Relaxed crystal structures

La6Ni6P16S (I-43m), relaxed in r2SCAN:
{"group": "I-43m", "cell": {"a": 10.178}, "sites": [["La", "12e", 0.2932, 0, 0], ["Ni", "12d", 0.25, 0.5, 0], ["P", "24g", 0.1986, 0.1986, 0.4322], ["P", "8c", 0.2139, 0.2139, 0.2139], ["S", "2a", 0, 0, 0]]}

La6Ni3Pd3P16S (P-43n), relaxed in r2SCAN:
{"group": "P-43n", "cell": {"a": 10.323}, "sites": [["La", "12f", 0.2915, 0, 0], ["Ni", "6d", 0.25, 0, 0.5], ["Pd", "6c", 0.25, 0.5, 0], ["P", "24i", 0.2091, 0.1966, 0.4293], ["P", "8e", 0.2149, 0.2149, 0.2149], ["S", "2a", 0, 0, 0]]}

La6Ni6P16S (Cm), relaxed in r2SCAN:
{"group": "Cm", "cell": {"a": 10.178, "b": 14.427, "c": 8.805, "beta": 124.96}, "sites": [["La", "2a", 0.29, 0, 0], ["La", "2a", 0.7117, 0, 0.0032], ["La", "4b", 0.1445, 0.1462, 0.2929], ["La", "4b", 0.8571, 0.1469, 0.7157], ["Ni", "4b", 0.3759, 0.1248, 0.7537], ["Ni", "4b", 0.1242, 0.3757, 0.2545], ["Ni", "4b", 0.5008, 0.2499, 0.5033], ["P", "2a", 0.0015, 0, 0.0029], ["P", "2a", 0.428, 0, 0.4365], ["P", "2a", 0.0008, 0, 0.5711], ["P", "4b", 0.7845, 0.2145, 0.0031], ["S", "2a", 0.6251, 0, 0.399], ["P", "2a", 0.2362, 0, 0.6056], ["P", "4b", 0.5664, 0.1972, 0.0043], ["P", "4b", 0.5165, 0.1175, 0.6361], ["P", "4b", 0.8833, 0.1175, 0.3719], ["P", "4b", 0.9164, 0.3145, 0.2363], ["P", "4b", 0.6845, 0.3156, 0.7689]]}

La6Ni6P16S (R3m), relaxed in r2SCAN:
{"group": "R3m", "cell": {"a": 14.398, "c": 8.856}, "sites": [["La", "9b", 0.0982, 0.9018, 0.1933], ["La", "9b", 0.9032, 0.0968, 0.8106], ["Ni", "18c", 0.0006, 0.7515, 0.5004], ["P", "3a", 0, 0, 0.0066], ["S", "3a", 0, 0, 0.4311], ["P", "9b", 0.1432, 0.8568, 0.8583], ["P", "9b", 0.0795, 0.9205, 0.5587], ["P", "9b", 0.2106, 0.7894, 0.0241], ["P", "18c", 0.6584, 0.9467, 0.7123]]}
